Relaxed point defects in Cu6GeSi2S9 (Cc)

Each is one defect in a periodic cell, named by the atoms that it adds and removes. Nearby atoms may have rearranged, and its site needn't be the most stable one. Unless it was free, the lattice is the bulk crystal's, which may come from another functional.

Cu in place of one Ge atom (Cu37Ge5S54Si12, charge -2, atomic moments summing to 0.9 μB), loosely relaxed in r2SCAN:
108
Lattice="-9.5217 5.5683 0.0095 -9.5217 -5.5683 0.0095 0.2939 0 18.0368" pbc="T T T"
Ge -10.559 0.989 0.57
Ge -4.227 0.989 0.572
Cu -10.48 -2.752 0.712
Cu -7.229 -0.986 0.651
Cu -13.641 -0.921 0.67
Cu -16.874 0.902 0.668
Cu -13.717 2.908 0.736
Cu -7.311 2.88 0.743
Cu -10.439 4.718 0.704
S -10.474 0.86 2.948
S -4.125 0.864 2.943
S -10.494 -2.631 3.019
S -13.583 -0.912 3.001
S -7.24 -0.914 2.994
S -16.822 0.859 2.997
S -13.671 2.933 3.034
S -7.335 2.938 3.036
S -10.385 4.655 3.03
Si -11.568 -0.928 3.596
Si -5.228 -0.926 3.589
Si -8.34 4.712 3.615
Cu -14.637 0.97 3.749
Cu -8.266 0.981 3.743
Cu -1.913 0.978 3.734
Cu -11.467 2.789 3.741
Cu -5.142 2.787 3.728
Cu -8.299 -2.797 3.75
S -11.497 -0.831 5.862
S -5.151 -0.833 5.852
S -8.335 4.72 5.9
S -8.337 -2.886 6.035
S -14.584 0.928 6.041
S -8.243 0.929 6.036
S -1.887 0.926 6.028
S -11.509 2.674 6.021
S -5.156 2.682 6.012
Si -9.378 -4.61 6.608
Si -12.564 0.963 6.61
Si -6.214 0.968 6.595
Cu -12.467 -2.748 6.724
Cu -6.124 -2.749 6.729
Cu -15.679 -0.953 6.748
Cu -9.331 -0.954 6.745
Cu -2.977 -0.959 6.732
Cu -9.313 2.815 6.744
S -9.276 -4.68 8.84
S -12.445 0.889 8.841
S -6.093 0.892 8.822
S -12.466 -2.757 8.977
S -6.125 -2.76 8.986
S -15.699 -0.976 9.018
S -9.354 -0.972 9.015
S -3.006 -0.983 8.999
S -9.302 2.799 8.996
Ge -13.581 -0.972 9.633
Ge -7.234 -0.967 9.623
Ge -10.41 4.593 9.625
Cu -3.939 0.936 9.723
Cu -10.326 -2.864 9.775
Cu -16.64 0.933 9.763
Cu -10.299 0.93 9.763
Cu -13.504 2.702 9.784
Cu -7.152 2.704 9.767
S -13.506 -0.877 11.984
S -7.153 -0.877 11.983
S -3.913 0.907 12.012
S -7.185 2.62 12.044
S -10.334 4.692 11.98
S -10.359 -2.944 12.05
S -16.606 0.909 12.052
S -10.26 0.902 12.056
S -13.528 2.613 12.058
Si -14.595 0.91 12.702
Si -8.242 0.916 12.675
Si -1.905 0.917 12.654
Cu -8.159 -2.779 12.78
Cu -11.312 -0.989 12.785
Cu -4.953 -0.981 12.756
Cu -11.333 2.787 12.786
Cu -4.984 2.785 12.756
Cu -8.13 4.586 12.777
S -14.526 0.829 14.905
S -8.167 0.831 14.904
S -1.807 0.841 14.875
S -8.163 -2.683 15.035
S -4.905 -0.917 15.027
S -4.995 2.879 15.002
S -8.074 4.637 15.044
S -11.259 -0.929 15.066
S -11.349 2.895 15.051
Si -2.894 -0.956 15.625
Si -15.581 -1.003 15.729
Si -9.232 -0.989 15.653
Cu -9.169 -4.604 15.807
Cu -12.344 -2.821 15.767
Cu -5.963 -2.797 15.793
Cu -12.35 0.965 15.775
Cu -5.972 0.969 15.774
Cu -9.14 2.759 15.773
S -15.469 -0.911 17.836
S -2.775 -0.887 17.841
S -9.12 -0.913 17.865
S -9.18 -4.568 18.019
S -5.994 -2.851 17.991
S -12.327 -2.795 18.015
S -12.399 1.006 18.041
S -6.05 0.982 18.032
S -9.162 2.8 18.024

Si in place of one S atom (Cu36Ge6S53Si13, charge -2), loosely relaxed in r2SCAN:
108
Lattice="-9.5217 5.5683 0.0095 -9.5217 -5.5683 0.0095 0.2939 0 18.0368" pbc="T T T"
S -6.323 0.964 0.006
Ge -16.897 0.972 0.609
Ge -10.551 0.975 0.6
Ge -4.199 0.977 0.592
Cu -10.47 -2.703 0.749
Cu -13.622 -0.931 0.73
Cu -13.639 2.861 0.742
Cu -7.297 2.864 0.742
Cu -10.443 4.635 0.715
Cu -7.273 -0.929 0.753
S -10.502 -2.625 3.026
S -13.583 -0.916 3.022
S -7.233 -0.912 3.042
S -16.827 0.87 2.973
S -10.476 0.875 2.959
S -4.123 0.873 2.96
S -13.676 2.947 3.023
S -7.34 2.942 3.02
S -10.411 4.655 3.006
Si -11.565 -0.914 3.644
Si -5.213 -0.915 3.645
Si -8.4 4.653 3.637
Cu -14.617 0.986 3.744
Cu -1.921 0.981 3.736
Cu -11.485 2.783 3.748
Cu -5.147 2.779 3.741
Cu -8.314 -2.789 3.761
Cu -8.276 0.988 3.754
S -11.491 -0.822 5.856
S -5.143 -0.834 5.876
S -8.311 4.728 5.865
S -8.332 -2.896 6.025
S -14.579 0.944 6.013
S -8.24 0.925 6.036
S -1.882 0.913 6.009
S -11.495 2.682 6.001
S -5.159 2.672 5.998
Si -9.39 -4.609 6.629
Si -6.216 0.977 6.632
Cu -12.464 -2.74 6.675
Cu -6.121 -2.748 6.743
Cu -15.642 -0.954 6.733
Cu -2.964 -0.967 6.745
Si -12.563 0.987 6.66
Cu -9.304 2.822 6.745
Cu -9.323 -0.964 6.759
S -9.278 -4.671 8.834
S -12.456 0.866 8.802
S -6.103 0.911 8.84
S -12.5 -2.763 8.904
S -6.131 -2.762 8.985
S -15.686 -0.959 8.973
S -9.378 -0.989 9.024
S -3.019 -0.986 9.001
S -9.308 2.798 8.992
Ge -7.249 -0.975 9.611
Ge -10.424 4.589 9.611
Cu -10.319 0.931 9.747
Cu -3.931 0.952 9.734
Cu -10.405 -2.871 9.762
Cu -16.63 0.918 9.774
Cu -13.498 2.68 9.784
Cu -7.152 2.755 9.756
Ge -13.606 -1.039 9.858
S -10.297 -2.992 12.037
S -7.149 -0.827 11.97
S -3.912 0.87 12.032
S -7.182 2.657 12.039
S -10.332 4.668 11.966
Si -13.38 -1.022 12.149
S -10.264 0.907 12.051
S -16.629 0.978 12.056
S -13.572 2.672 12.056
Si -14.556 0.843 12.583
Si -1.894 0.91 12.607
Si -8.256 0.963 12.616
Cu -11.387 2.773 12.745
Cu -8.121 4.634 12.741
Cu -8.127 -2.72 12.79
Cu -11.227 -1.006 12.764
Cu -4.971 -0.98 12.771
Cu -5.024 2.735 12.761
S -8.168 0.847 14.885
S -1.826 0.83 14.866
S -14.549 0.858 14.932
S -11.237 -0.931 15.048
S -11.371 2.888 15.03
S -8.089 4.64 15.041
S -8.183 -2.667 15.054
S -4.933 -0.93 15.057
S -5.025 2.872 15.07
Si -2.903 -0.964 15.6
Si -15.573 -0.945 15.613
Si -9.234 -0.948 15.633
Cu -12.326 -2.808 15.734
Cu -12.365 0.946 15.736
Cu -9.168 2.762 15.736
Cu -9.17 -4.609 15.752
Cu -5.996 -2.816 15.769
Cu -6.009 0.954 15.772
S -2.775 -0.892 17.831
S -15.48 -0.893 17.858
S -9.11 -0.887 17.874
S -9.202 -4.593 18.022
S -12.318 -2.802 17.996
S -5.98 -2.796 18.021
S -12.374 0.969 18.014
S -9.147 2.762 17.99

Si in place of one S atom (Cu36Ge6S53Si13, charge -1, atomic moments summing to 0.6 μB), loosely relaxed in r2SCAN:
108
Lattice="-9.5217 5.5683 0.0095 -9.5217 -5.5683 0.0095 0.2939 0 18.0368" pbc="T T T"
Ge -16.901 0.982 0.614
Ge -10.558 0.983 0.604
Ge -4.205 0.979 0.599
Cu -13.623 -0.93 0.737
Cu -7.275 -0.928 0.748
Cu -13.641 2.863 0.746
Cu -7.295 2.868 0.743
Cu -10.445 4.638 0.726
Cu -10.468 -2.701 0.751
S -10.499 -2.625 3.026
S -13.586 -0.913 3.026
S -7.236 -0.911 3.035
S -16.825 0.871 2.968
S -10.475 0.876 2.956
S -4.123 0.872 2.955
S -13.677 2.943 3.026
S -7.333 2.938 3.018
S -10.413 4.654 3.013
Si -11.567 -0.915 3.632
Si -5.217 -0.918 3.634
Si -8.398 4.648 3.627
Cu -1.921 0.984 3.733
Cu -5.142 2.779 3.739
Cu -8.31 -2.788 3.759
Cu -14.619 0.986 3.751
Cu -8.276 0.989 3.75
Cu -11.487 2.782 3.751
S -11.49 -0.83 5.853
S -5.143 -0.837 5.869
S -8.317 4.725 5.858
S -8.33 -2.896 6.024
S -14.584 0.933 6.024
S -8.242 0.923 6.033
S -1.883 0.907 6.006
S -11.496 2.679 6.008
S -5.162 2.673 5.998
Si -9.39 -4.61 6.613
Si -12.562 0.977 6.635
Si -6.217 0.973 6.616
Cu -6.119 -2.751 6.74
Cu -12.468 -2.746 6.658
Cu -15.653 -0.963 6.734
Cu -2.967 -0.968 6.741
Cu -9.3 2.819 6.744
Cu -9.322 -0.965 6.753
S -9.274 -4.678 8.826
S -12.454 0.875 8.805
S -6.1 0.903 8.832
S -12.49 -2.759 8.89
S -6.126 -2.764 8.985
S -15.684 -0.965 8.98
S -9.375 -0.988 9.019
S -3.018 -0.976 8.999
S -9.303 2.797 8.993
Ge -7.246 -0.975 9.597
Ge -10.42 4.592 9.6
Cu -10.395 -2.876 9.744
Cu -10.315 0.931 9.74
Cu -3.93 0.963 9.725
Ge -13.581 -1.005 9.763
Cu -16.635 0.921 9.766
Cu -13.494 2.691 9.777
Cu -7.15 2.741 9.754
S -10.304 -3.002 12.019
S -7.153 -0.843 11.966
S -10.284 0.906 12.046
S -3.902 0.875 12.023
S -7.18 2.649 12.043
S -10.322 4.667 11.967
Si -13.405 -1.018 12.119
S -16.623 0.958 12.051
S -13.556 2.676 12.05
Si -14.563 0.893 12.616
Si -8.255 0.936 12.631
Si -1.887 0.888 12.626
Cu -8.139 -2.743 12.78
Cu -11.201 -1.047 12.771
Cu -4.975 -0.975 12.772
Cu -5.014 2.698 12.824
Cu -11.377 2.786 12.762
Cu -8.123 4.623 12.755
S -1.826 0.832 14.871
S -14.547 0.877 14.939
S -8.175 0.851 14.886
S -8.191 -2.667 15.046
S -11.37 2.892 15.039
S -8.094 4.644 15.047
S -11.245 -0.932 15.064
S -4.932 -0.922 15.054
S -5.017 2.895 15.099
Si -9.233 -0.95 15.644
Si -2.905 -0.963 15.616
Si -15.585 -0.924 15.634
Cu -12.362 0.953 15.747
Cu -9.171 2.765 15.749
Cu -9.171 -4.605 15.76
Cu -12.323 -2.814 15.757
Cu -6.008 -2.8 15.772
Cu -6.005 0.964 15.771
S -2.778 -0.889 17.839
S -15.48 -0.883 17.865
S -9.119 -0.882 17.869
S -9.204 -4.592 18.027
S -12.32 -2.802 18.012
S -5.98 -2.793 18.02
S -12.38 0.97 18.021
S -6.033 0.968 18.038
S -9.147 2.767 18

Si in place of one Cu atom (Cu35Ge6S54Si13, charge +3), loosely relaxed in r2SCAN:
108
Lattice="-9.5217 5.5683 0.0095 -9.5217 -5.5683 0.0095 0.2939 0 18.0368" pbc="T T T"
Ge -16.911 0.982 0.591
Ge -10.557 0.973 0.59
Ge -4.215 0.984 0.583
Cu -10.473 -2.713 0.744
Cu -13.626 -0.936 0.739
Cu -7.278 -0.935 0.73
Cu -13.647 2.85 0.741
Cu -10.451 4.631 0.733
Cu -7.305 2.85 0.774
S -16.815 0.865 2.945
S -10.47 0.858 2.948
S -4.127 0.875 2.942
S -10.491 -2.645 3.019
S -13.593 -0.922 3.026
S -7.241 -0.906 3.02
S -13.669 2.931 3.016
S -10.411 4.654 3.022
S -7.322 2.918 3.052
Si -11.566 -0.933 3.582
Si -5.214 -0.922 3.581
Si -8.386 4.645 3.582
Cu -8.295 -2.784 3.718
Cu -14.619 0.984 3.73
Cu -1.931 0.978 3.714
Cu -11.48 2.78 3.724
Cu -8.277 0.974 3.767
Cu -5.134 2.784 3.765
S -11.496 -0.829 5.85
S -5.135 -0.827 5.844
S -8.323 4.758 5.862
S -8.307 -2.853 5.994
S -14.594 0.932 6.013
S -1.9 0.925 6.005
S -11.497 2.686 5.993
S -5.148 2.697 6.048
S -8.241 0.915 6.066
Si -9.389 -4.558 6.475
Si -12.565 0.977 6.547
Si -6.197 0.958 6.592
Cu -12.455 -2.762 6.705
Cu -6.094 -2.742 6.695
Cu -9.337 -0.969 6.731
Cu -2.973 -0.968 6.708
Cu -15.679 -0.931 6.747
Cu -9.303 2.825 6.683
S -12.417 0.917 8.793
S -6.093 0.895 8.836
S -9.341 -4.588 8.908
S -6.118 -2.804 8.94
S -9.272 2.833 8.941
S -12.416 -2.767 8.987
S -9.405 -1.059 9.042
S -15.684 -0.989 9.009
S -3.023 -1 8.973
Ge -7.111 -1.008 9.699
Ge -13.595 -0.821 9.708
Cu -3.921 0.901 9.737
Cu -10.302 0.966 9.74
Ge -10.475 4.511 9.707
Si -10.41 -2.824 9.771
Cu -16.65 0.927 9.772
Cu -13.509 2.68 9.771
Cu -7.149 2.7 9.773
S -10.341 -2.911 11.946
S -13.514 -0.879 12.031
S -7.144 -0.867 12.017
S -10.252 0.925 12.023
S -3.936 0.935 12.015
S -13.539 2.628 12.046
S -7.182 2.641 12.041
S -10.33 4.664 12.033
S -16.617 0.904 12.054
Si -1.957 0.832 12.667
Si -14.607 0.94 12.714
Si -8.241 0.948 12.688
Cu -8.14 -2.763 12.766
Cu -4.951 -0.974 12.776
Cu -11.301 -0.948 12.759
Cu -11.361 2.769 12.815
Cu -5.012 2.804 12.807
Cu -8.122 4.586 12.8
S -8.172 0.843 14.898
S -14.528 0.85 14.922
S -1.815 0.864 14.858
S -8.2 -2.683 15.017
S -11.275 -0.939 15.021
S -4.926 -0.92 15.042
S -11.353 2.89 15.064
S -5.012 2.892 15.053
S -8.101 4.635 15.064
Si -9.252 -0.963 15.633
Si -2.907 -0.974 15.64
Si -15.602 -0.968 15.667
Cu -9.161 -4.605 15.77
Cu -12.341 -2.813 15.768
Cu -6.009 -2.802 15.756
Cu -12.341 0.95 15.766
Cu -5.993 0.967 15.773
Cu -9.157 2.749 15.777
S -9.132 -0.903 17.838
S -2.778 -0.893 17.843
S -15.483 -0.901 17.876
S -9.217 -4.602 18.024
S -12.321 -2.8 18.008
S -5.98 -2.797 18
S -12.382 0.959 18.024
S -6.043 0.971 18.029
S -9.147 2.763 18.018

Si in place of one Cu atom (Cu35Ge6S54Si13, charge +1), loosely relaxed in r2SCAN:
108
Lattice="-9.5217 5.5683 0.0095 -9.5217 -5.5683 0.0095 0.2939 0 18.0368" pbc="T T T"
S -6.337 -2.695 0.069
S -6.364 0.792 0.134
Ge -10.63 0.975 0.515
Ge -4.151 0.927 0.642
Cu -10.557 -2.732 0.74
Cu -13.643 -0.923 0.724
Ge -16.958 0.972 0.663
Cu -7.311 2.809 0.731
Cu -10.39 4.608 0.721
Cu -13.669 2.922 0.771
Si -7.548 -0.949 1.118
S -10.388 0.843 2.896
S -10.404 -2.609 2.997
S -13.511 -0.914 3.018
S -16.758 0.857 2.982
S -3.984 0.899 3
S -13.541 2.922 3.047
S -7.248 2.938 3.017
S -10.338 4.639 3.018
S -6.983 -0.919 3.284
Si -11.493 -0.911 3.628
Cu -14.542 0.985 3.745
Cu -8.21 0.99 3.742
Cu -1.784 1.002 3.744
Si -8.335 4.627 3.652
Cu -8.244 -2.804 3.759
Si -4.926 -0.915 3.785
Cu -11.353 2.728 3.751
Cu -5.062 2.788 3.755
S -11.429 -0.846 5.863
S -8.26 4.715 5.876
S -8.262 -2.894 6.028
S -4.992 -0.846 5.988
S -14.531 0.923 6.017
S -8.162 0.915 6.027
S -1.824 0.936 6.018
S -11.437 2.668 6.02
S -5.097 2.677 6.014
Si -9.328 -4.604 6.619
Si -12.509 0.962 6.611
Si -6.142 0.972 6.638
Cu -6.06 -2.766 6.742
Cu -12.418 -2.748 6.739
Cu -15.611 -0.959 6.735
Cu -9.26 -0.96 6.734
Cu -9.235 2.798 6.737
Cu -2.826 -0.957 6.805
S -9.245 -4.665 8.833
S -12.437 0.89 8.83
S -6.078 0.9 8.849
S -12.474 -2.76 8.989
S -6.107 -2.764 8.988
S -15.713 -0.97 8.991
S -9.34 -0.972 8.991
S -2.979 -0.977 9.047
S -9.283 2.81 8.981
Ge -13.602 -0.973 9.606
Ge -7.225 -0.974 9.61
Ge -10.379 4.602 9.632
Cu -10.327 -2.852 9.741
Cu -10.293 0.935 9.704
Cu -16.633 0.936 9.757
Cu -3.934 0.936 9.755
Cu -13.493 2.7 9.786
Cu -7.152 2.715 9.766
S -10.373 -2.948 12.011
S -13.578 -0.876 11.962
S -7.169 -0.864 11.962
S -16.65 0.92 12.038
S -10.294 0.926 11.988
S -3.945 0.926 12.043
S -7.196 2.64 12.034
S -10.333 4.694 11.989
S -13.556 2.631 12.065
Cu -11.364 -0.984 12.6
Si -14.641 0.933 12.649
Si -8.278 0.934 12.599
Si -1.919 0.923 12.617
Cu -8.184 -2.768 12.745
Cu -4.965 -0.974 12.772
Cu -11.35 2.788 12.765
Cu -5.022 2.784 12.824
Cu -8.135 4.592 12.761
S -8.272 0.816 14.828
S -11.483 -0.928 14.851
S -1.875 0.845 14.87
S -14.633 0.865 14.92
S -8.294 -2.657 15.001
S -11.419 2.88 15.034
S -8.164 4.649 15.038
S -4.971 -0.92 15.06
S -5.152 2.837 15.1
Si -9.468 -0.956 15.428
Si -15.673 -0.958 15.634
Si -2.934 -0.961 15.602
Cu -9.223 -4.596 15.74
Cu -12.441 -2.81 15.696
Cu -12.448 0.953 15.731
Cu -9.211 2.751 15.697
Cu -6.117 -2.728 15.818
Cu -6.12 0.894 15.862
S -9.443 -0.913 17.579
S -2.749 -0.902 17.836
S -15.519 -0.872 17.868
S -9.232 -4.584 18.013
S -12.402 -2.808 17.959
S -12.471 1.008 18
S -9.151 2.73 17.951

Si in place of one Cu atom (Cu35Ge6S54Si13, charge +2, atomic moments summing to 0.7 μB), loosely relaxed in r2SCAN:
108
Lattice="-9.5217 5.5683 0.0095 -9.5217 -5.5683 0.0095 0.2939 0 18.0368" pbc="T T T"
Ge -16.91 0.992 0.596
Ge -10.556 0.975 0.594
Ge -4.215 0.988 0.584
Cu -10.471 -2.705 0.748
Cu -13.624 -0.933 0.741
Cu -7.28 -0.927 0.74
Cu -13.644 2.859 0.738
Cu -10.45 4.634 0.691
Cu -7.303 2.854 0.779
S -16.815 0.867 2.945
S -10.463 0.861 2.947
S -4.124 0.878 2.943
S -10.484 -2.636 3.02
S -13.584 -0.916 3.029
S -7.238 -0.898 3.031
S -13.67 2.941 3.014
S -10.405 4.652 2.98
S -7.313 2.92 3.056
Si -11.559 -0.926 3.6
Si -5.211 -0.917 3.596
Si -8.39 4.644 3.577
Cu -8.291 -2.783 3.728
Cu -14.612 0.991 3.732
Cu -1.921 0.974 3.682
Cu -11.474 2.782 3.699
Cu -8.275 0.981 3.786
Cu -5.121 2.789 3.777
S -8.309 4.745 5.838
S -11.49 -0.826 5.852
S -5.12 -0.826 5.857
S -8.3 -2.862 6.001
S -14.571 0.944 6.01
S -1.869 0.894 5.971
S -11.478 2.692 5.961
S -8.225 0.913 6.083
S -5.13 2.7 6.058
Si -9.369 -4.579 6.48
Si -12.545 1 6.586
Si -6.181 0.965 6.61
Cu -12.421 -2.784 6.666
Cu -6.087 -2.741 6.708
Cu -9.333 -0.976 6.742
Cu -2.95 -0.975 6.722
Cu -15.656 -0.921 6.73
Cu -9.296 2.827 6.688
S -12.422 0.911 8.772
S -9.263 -4.647 8.886
S -12.307 -2.891 8.94
S -6.086 0.915 8.855
S -9.297 2.792 8.945
S -6.115 -2.788 8.954
S -9.393 -1.098 9.048
S -3.02 -1.038 8.98
S -15.868 -0.913 8.966
Si -10.389 -2.91 9.721
Ge -7.118 -0.997 9.696
Ge -13.717 -0.91 9.662
Cu -10.316 0.923 9.727
Ge -10.469 4.495 9.687
Cu -3.916 0.86 9.75
Cu -16.654 0.99 9.839
Cu -13.517 2.647 9.785
Cu -7.159 2.723 9.759
S -10.343 -2.919 11.922
S -7.147 -0.857 12.015
S -10.259 0.925 12.015
S -3.949 0.952 12.021
S -7.188 2.646 12.035
S -10.333 4.668 12.019
S -13.539 -0.847 12.107
S -16.617 0.922 12.103
S -13.553 2.634 12.061
Si -1.958 0.843 12.64
Si -14.595 0.93 12.749
Si -8.252 0.955 12.674
Cu -8.148 -2.745 12.769
Cu -4.952 -0.967 12.773
Cu -11.308 -0.944 12.754
Cu -11.37 2.773 12.797
Cu -5.034 2.818 12.83
Cu -8.123 4.588 12.797
S -1.819 0.869 14.842
S -8.179 0.848 14.894
S -8.208 -2.672 15.021
S -11.278 -0.934 15.024
S -4.93 -0.909 15.042
S -14.549 0.874 14.967
S -11.363 2.893 15.053
S -5.025 2.897 15.084
S -8.105 4.636 15.068
Si -9.259 -0.954 15.632
Si -2.909 -0.965 15.627
Si -15.606 -0.957 15.679
Cu -9.168 -4.603 15.763
Cu -12.344 -2.808 15.764
Cu -6.026 -2.774 15.769
Cu -12.352 0.953 15.766
Cu -6.007 0.965 15.779
Cu -9.168 2.751 15.768
S -9.131 -0.895 17.84
S -2.782 -0.887 17.832
S -15.487 -0.893 17.89
S -9.213 -4.59 18.018
S -12.319 -2.797 18.008
S -5.981 -2.786 18.011
S -12.381 0.965 18.028
S -6.044 0.972 18.036
S -9.141 2.758 18.01

Ge in place of one S atom (Cu36Ge7S53Si12, charge -2), loosely relaxed in r2SCAN:
108
Lattice="-9.5217 5.5683 0.0095 -9.5217 -5.5683 0.0095 0.2939 0 18.0368" pbc="T T T"
S -6.323 0.964 0.006
Ge -16.896 0.979 0.611
Ge -10.552 0.977 0.598
Ge -4.199 0.981 0.592
Cu -10.469 -2.7 0.749
Cu -13.622 -0.93 0.728
Cu -13.637 2.863 0.744
Cu -7.297 2.865 0.741
Cu -10.441 4.637 0.705
Cu -7.273 -0.926 0.76
S -10.501 -2.623 3.026
S -13.583 -0.913 3.019
S -7.233 -0.91 3.045
S -16.828 0.871 2.975
S -10.476 0.876 2.956
S -4.122 0.873 2.959
S -13.675 2.948 3.024
S -7.339 2.941 3.018
S -10.411 4.658 2.997
Si -11.566 -0.911 3.64
Si -5.212 -0.914 3.645
Si -8.4 4.652 3.633
Cu -14.619 0.987 3.744
Cu -1.921 0.981 3.733
Cu -11.482 2.786 3.742
Cu -5.145 2.78 3.737
Cu -8.313 -2.788 3.763
Cu -8.279 0.99 3.754
S -11.493 -0.825 5.853
S -5.143 -0.835 5.876
S -8.314 4.727 5.859
S -8.334 -2.897 6.027
S -14.577 0.946 6.012
S -8.241 0.924 6.036
S -1.883 0.911 6.006
S -11.493 2.686 5.993
S -5.161 2.672 5.994
Si -9.392 -4.612 6.626
Si -6.216 0.977 6.629
Cu -12.468 -2.741 6.667
Cu -6.122 -2.749 6.743
Cu -15.645 -0.953 6.72
Cu -2.964 -0.967 6.743
Si -12.56 0.992 6.652
Cu -9.304 2.822 6.743
Cu -9.325 -0.964 6.759
S -9.273 -4.677 8.831
S -12.459 0.863 8.795
S -6.102 0.913 8.837
S -12.499 -2.766 8.896
S -6.134 -2.762 8.986
S -15.689 -0.962 8.96
S -9.381 -0.993 9.023
S -3.019 -0.993 8.998
S -9.308 2.795 8.989
Ge -7.251 -0.973 9.61
Ge -10.423 4.587 9.608
Cu -10.325 0.928 9.74
Cu -3.926 0.949 9.726
Cu -10.405 -2.879 9.755
Ge -13.605 -1.043 9.846
Cu -16.625 0.914 9.775
Cu -13.502 2.674 9.783
Cu -7.152 2.754 9.754
S -10.295 -3.009 12.028
S -7.151 -0.824 11.969
S -10.266 0.91 12.046
S -3.915 0.861 12.023
S -7.186 2.662 12.04
S -10.333 4.661 11.964
S -16.636 0.99 12.056
S -13.577 2.671 12.056
Ge -13.358 -1.054 12.184
Si -14.566 0.851 12.595
Si -1.898 0.9 12.604
Si -8.258 0.966 12.614
Cu -11.393 2.77 12.743
Cu -8.122 4.643 12.738
Cu -8.135 -2.708 12.797
Cu -11.136 -1.016 12.794
Cu -4.98 -0.982 12.771
Cu -5.063 2.668 12.807
S -1.826 0.83 14.861
S -14.554 0.869 14.943
S -8.17 0.852 14.883
S -11.373 2.891 15.027
S -8.088 4.643 15.038
S -8.186 -2.663 15.057
S -11.235 -0.924 15.064
S -4.935 -0.927 15.057
S -5.018 2.882 15.094
Si -2.904 -0.962 15.601
Si -15.575 -0.937 15.623
Si -9.231 -0.942 15.642
Cu -12.315 -2.808 15.737
Cu -12.369 0.954 15.737
Cu -9.171 2.767 15.731
Cu -9.171 -4.608 15.752
Cu -6.005 -2.807 15.777
Cu -6.011 0.957 15.771
S -2.777 -0.889 17.832
S -15.483 -0.889 17.862
S -9.106 -0.884 17.881
S -9.2 -4.589 18.021
S -12.316 -2.801 17.998
S -5.979 -2.79 18.027
S -12.375 0.971 18.015
S -9.145 2.762 17.986

Ge in place of one S atom (Cu36Ge7S53Si12, charge -1, atomic moments summing to 0.6 μB), relaxed in r2SCAN:
108
Lattice="-9.5217 5.5683 0.0095 -9.5217 -5.5683 0.0095 0.2939 0 18.0368" pbc="T T T"
Ge -16.902 0.986 0.617
Ge -10.558 0.987 0.604
Ge -4.205 0.981 0.599
Cu -13.623 -0.928 0.737
Cu -13.639 2.866 0.747
Cu -7.295 2.87 0.742
Cu -10.444 4.64 0.719
Cu -10.467 -2.698 0.751
Cu -7.279 -0.922 0.757
S -10.498 -2.624 3.026
S -13.586 -0.911 3.025
S -7.236 -0.909 3.04
S -16.825 0.872 2.969
S -10.474 0.877 2.954
S -4.122 0.873 2.954
S -13.675 2.944 3.026
S -7.332 2.939 3.017
S -10.413 4.656 3.007
Si -11.566 -0.913 3.631
Si -5.216 -0.917 3.635
Si -8.399 4.648 3.624
Cu -14.619 0.988 3.75
Cu -1.922 0.985 3.733
Cu -11.484 2.784 3.748
Cu -5.14 2.78 3.737
Cu -8.31 -2.788 3.76
Cu -8.277 0.992 3.751
S -11.49 -0.83 5.851
S -5.142 -0.837 5.869
S -8.317 4.724 5.853
S -8.33 -2.896 6.024
S -14.583 0.936 6.023
S -8.243 0.923 6.033
S -1.883 0.905 6.005
S -11.493 2.681 6.004
S -5.161 2.672 5.995
Si -9.39 -4.612 6.61
Si -12.56 0.98 6.63
Si -6.217 0.973 6.614
Cu -12.467 -2.747 6.653
Cu -6.119 -2.75 6.74
Cu -15.653 -0.962 6.724
Cu -2.967 -0.968 6.74
Cu -9.299 2.819 6.743
Cu -9.323 -0.965 6.753
S -9.269 -4.684 8.821
S -12.457 0.872 8.798
S -6.1 0.903 8.83
S -12.486 -2.764 8.881
S -6.126 -2.764 8.985
S -15.685 -0.966 8.97
S -9.376 -0.99 9.018
S -3.014 -0.986 8.997
S -9.302 2.793 8.992
Ge -7.247 -0.975 9.595
Ge -10.418 4.589 9.597
Cu -10.392 -2.883 9.732
Cu -10.32 0.929 9.733
Cu -3.923 0.957 9.708
Cu -7.148 2.741 9.75
Ge -13.58 -1.012 9.755
Cu -16.628 0.919 9.767
Cu -13.495 2.685 9.779
S -10.298 -3.017 12.006
S -7.156 -0.836 11.964
S -10.289 0.902 12.042
S -3.895 0.86 12.005
S -7.199 2.652 12.039
S -10.322 4.661 11.964
S -16.628 0.971 12.053
S -13.56 2.681 12.053
Ge -13.394 -1.063 12.158
Si -14.571 0.904 12.632
Si -8.265 0.936 12.63
Si -1.885 0.881 12.623
Cu -8.145 -2.727 12.783
Cu -11.114 -1.063 12.803
Cu -4.984 -0.97 12.772
Cu -11.38 2.783 12.759
Cu -8.125 4.635 12.753
Cu -5.077 2.596 12.852
S -1.826 0.834 14.869
S -8.174 0.856 14.886
S -8.194 -2.662 15.049
S -14.557 0.896 14.957
S -11.372 2.896 15.036
S -8.094 4.646 15.046
S -11.244 -0.924 15.079
S -4.934 -0.916 15.053
S -5.013 2.903 15.103
Si -2.906 -0.96 15.615
Si -15.586 -0.916 15.637
Si -9.229 -0.943 15.651
Cu -12.367 0.963 15.75
Cu -9.174 2.768 15.746
Cu -9.172 -4.603 15.759
Cu -12.315 -2.813 15.758
Cu -6.019 -2.779 15.789
Cu -6.004 0.969 15.77
S -2.778 -0.886 17.838
S -15.482 -0.879 17.867
S -9.117 -0.878 17.873
S -9.203 -4.589 18.026
S -12.319 -2.8 18.013
S -5.982 -2.788 18.033
S -12.379 0.972 18.023
S -6.034 0.969 18.038
S -9.146 2.768 17.997
